Relaxed structures: CdBr2 on WSeTe

In the stack, the two sheets are strained by up to about 3% to share a cell.

The stack (Br6Cd3Se4Te4W4), relaxed in r2SCAN+rVV10:
21
Lattice="6.8705 0 0 -3.4353 5.95 0 0 0 24.367" pbc="T T F"
Se 0 1.983 7.005
Se 3.435 1.983 7.005
Se -1.717 4.959 7.005
Se 1.718 4.958 7.005
W 0 0 8.613
W 3.436 0 8.614
W -1.718 2.976 8.614
W 1.718 2.974 8.615
Te -0.002 1.983 10.468
Te 3.436 1.984 10.47
Te -1.716 4.961 10.463
Te 1.718 4.955 10.466
Br 4.889 0.172 14.209
Br 1.456 2.154 14.207
Br -1.981 4.133 14.211
Cd 0.309 0.17 15.792
Cd 3.745 2.153 15.791
Cd 0.31 4.137 15.792
Br 2.6 0.17 17.369
Br -0.835 2.153 17.37
Br 2.6 4.137 17.37
